Relaxed surfaces of Zr2O (P-3m1)

Miller indices refer to the conventional cell with roughly a = 3.3 Å, c = 5.3 Å. A slab's termination, or an adsorbate's site, needn't be the most stable one. Unless it was free, the lattice is the bulk crystal's, which may come from another functional.

A (0001) slab with O beyond the crystal's formula (3 O and 4 Zr atoms), relaxed in r2SCAN:
7
Lattice="3.2754 0 0 -1.6377 2.8366 0 0 0 25.391" pbc="T T F"
O 0 0 7.888
Zr 0 1.891 8.745
Zr 1.638 0.946 11.394
O 0 0 12.695
Zr 0 1.891 13.997
Zr 1.638 0.946 16.646
O 0 0 17.503

A (0001) slab (4 O and 8 Zr atoms), relaxed in r2SCAN:
12
Lattice="3.2754 0 0 0 5.6732 0 0 0 25.391" pbc="T T F"
O 0 0.076 7.861
Zr 1.638 4.806 8.716
Zr 0 1.857 8.913
Zr 1.638 0.927 11.349
Zr 0 3.77 11.328
O 0 0 12.695
O 1.638 2.837 12.695
Zr 1.638 4.747 14.042
Zr 0 1.904 14.063
Zr 0 3.816 16.478
Zr 1.638 0.868 16.675
O 0 5.598 17.53
